Relaxed structures from a DFT study of F on O's site in HfSiO4 (I41/amd)

They can include metastable forms, forms that only their symmetry keeps from distorting, and reference structures, such as a clean host or a free molecule. Many lattices were held, and may come from another functional. Learned potentials proposed many of the starting structures, and made any amorphous part.

A supercell with the defect (1 F, 30 Hf, 119 O and 30 Si atoms, net moment 1 μB), relaxed in HSE06:
180
Lattice="9.8718 3.2906 8.9562 3.2906 -9.8718 -8.9562 -3.2906 9.8718 -8.9562" pbc="T T T"
O 0.003 0.431 -16.754
Si 0.004 1.645 -15.673
O 1.217 -1.65 -15.265
O 1.218 1.644 -14.593
Hf 3.294 1.639 -14.179
O 3.294 -0.434 -13.777
O -0.003 3.719 -13.101
Si 3.308 -1.643 -12.693
Hf 0.003 1.646 -12.687
O 2.081 -4.933 -12.278
O 2.08 1.648 -12.274
O 4.506 1.651 -12.268
O 2.088 -1.645 -11.614
O 4.515 -1.621 -11.605
Si 3.289 -4.933 -11.189
Si 3.29 1.648 -11.188
Hf -0.006 4.932 -11.2
O 0.007 0.432 -10.783
O 6.577 0.439 -10.772
O -0.004 2.857 -10.784
O 6.583 2.865 -10.782
O 3.286 -6.147 -10.109
O 3.294 -3.717 -10.113
O 3.29 0.439 -10.108
O 3.289 2.862 -10.105
Hf 3.292 -8.225 -9.7
Hf 3.29 -1.633 -9.702
Si 0.002 1.646 -9.701
Si 6.579 1.652 -9.696
Hf 3.288 4.936 -9.706
O 1.214 -1.641 -9.295
O 5.367 -1.647 -9.286
O -1.22 4.938 -9.295
O 1.203 4.928 -9.304
O 5.377 4.934 -9.302
O 5.367 -4.949 -8.607
O 7.796 1.649 -8.62
O 1.214 1.653 -8.617
O 5.366 1.661 -8.614
O -1.216 8.219 -8.627
Hf 3.29 -4.933 -8.207
Si 6.581 -1.647 -8.207
Hf 3.29 1.684 -8.195
Si -0.003 4.93 -8.215
Si 6.582 4.935 -8.212
O 3.29 6.152 -7.901
O 3.295 -7.012 -7.797
O 3.285 -2.852 -7.802
O 3.287 -0.416 -7.798
O 3.291 3.767 -7.778
O 6.581 -2.862 -7.129
O 6.58 -0.43 -7.13
O -0.016 3.716 -7.133
O 6.596 3.721 -7.131
O 0.009 6.143 -7.133
O 6.572 6.148 -7.131
Hf 6.581 -4.941 -6.708
Si 3.286 -1.635 -6.725
Hf 0.001 1.645 -6.716
Hf 6.583 1.65 -6.715
Si 3.291 5.022 -6.694
Hf 0.003 8.223 -6.73
O 2.074 -4.945 -6.308
O 4.502 -4.936 -6.303
O 8.661 1.647 -6.308
O 2.076 1.653 -6.299
O 4.505 1.654 -6.299
O 2.065 8.182 -6.347
O 4.516 8.184 -6.347
O 2.073 -1.645 -5.641
O 4.501 -1.646 -5.646
O 8.658 -1.644 -5.645
O 2.059 4.865 -5.617
O 4.524 4.866 -5.616
O 8.663 4.937 -5.635
Si 3.291 7.438 -5.584
Si 3.286 -4.94 -5.227
Hf 6.579 -1.643 -5.236
Si 3.291 1.642 -5.222
Si 9.876 1.648 -5.229
Hf -0.001 4.926 -5.222
Hf 6.586 4.928 -5.221
O 6.584 -6.151 -4.814
O 6.58 -3.721 -4.814
O -0.002 0.427 -4.81
O 6.581 0.433 -4.815
O -0.009 2.853 -4.81
O 6.593 2.857 -4.812
O 0.027 7.007 -4.811
O 6.556 7.007 -4.811
O 3.283 -3.725 -4.149
O 9.876 -3.715 -4.145
O 3.289 0.423 -4.149
O 9.875 0.436 -4.149
O 3.29 2.837 -4.118
O 9.878 2.862 -4.147
F 3.293 9.494 -4.067
O 3.291 7.023 -4.026
Si 6.58 -4.936 -3.733
Hf 3.283 -1.652 -3.745
Hf 9.876 -1.638 -3.742
Si -0.002 1.64 -3.729
Si 6.586 1.645 -3.732
Hf 3.292 4.885 -3.685
Si 6.564 8.228 -3.738
O 1.207 -1.65 -3.326
O 5.362 -1.635 -3.341
O 7.798 -1.631 -3.341
O 1.219 4.927 -3.303
O 5.368 4.925 -3.302
O 7.798 4.935 -3.316
O 5.362 -4.939 -2.658
O 7.797 -4.936 -2.657
O 5.37 1.649 -2.652
O 7.8 1.651 -2.653
O 7.784 8.221 -2.659
O 1.213 1.644 -2.649
O 5.357 8.249 -2.65
Si 6.58 -1.635 -2.272
Hf 9.871 -4.923 -2.234
Hf 3.291 1.628 -2.236
Hf 9.88 1.65 -2.246
Si 6.587 4.938 -2.232
Hf 3.29 8.225 -2.219
O 3.282 -2.863 -1.84
O 9.878 -2.851 -1.837
O 3.276 -0.437 -1.841
O 9.887 -0.424 -1.841
O 3.292 3.713 -1.812
O 3.293 6.142 -1.794
O 6.581 -2.846 -1.199
O 6.581 -0.418 -1.189
O 6.58 6.152 -1.155
O 6.581 10.305 -1.158
O 6.588 3.725 -1.148
Si 3.279 -1.651 -0.761
Si 9.883 -1.636 -0.76
Hf 6.581 8.228 -0.75
Hf 6.585 1.659 -0.747
Si 3.293 4.927 -0.725
O 11.09 -4.929 -0.334
O 2.08 1.641 -0.333
O 4.507 1.64 -0.337
O 8.659 1.647 -0.339
O 4.504 8.224 -0.331
O 4.502 -1.633 0.302
O 8.66 -1.626 0.304
O 11.088 -1.644 0.33
O 4.508 4.921 0.35
O 8.658 4.93 0.335
Hf 6.581 -1.61 0.665
Si 3.294 1.642 0.747
Si 9.871 1.648 0.743
Hf 6.58 11.517 0.745
Hf 6.585 4.932 0.755
O 6.582 0.431 1.141
O 6.581 2.85 1.173
O 6.583 7.01 1.158
O 6.581 9.44 1.153
O 3.297 0.427 1.824
O 9.868 0.432 1.821
O 3.298 2.853 1.831
O 9.868 2.859 1.827
Hf 9.868 -1.645 2.226
Si 6.581 1.623 2.248
Si 6.582 8.227 2.234
O 5.368 4.938 2.657
O 7.796 4.935 2.652
O 5.372 1.627 3.335
O 7.79 1.628 3.333
O 7.794 8.231 3.317
Hf 9.868 1.64 3.729
Si 6.583 4.944 3.733
O 9.869 -0.435 4.133
O 6.584 3.731 4.815
Hf 6.58 1.682 5.24
O 8.652 1.645 5.641
O 8.657 4.933 6.308
Si 9.87 1.646 6.717
O 9.874 2.86 7.797
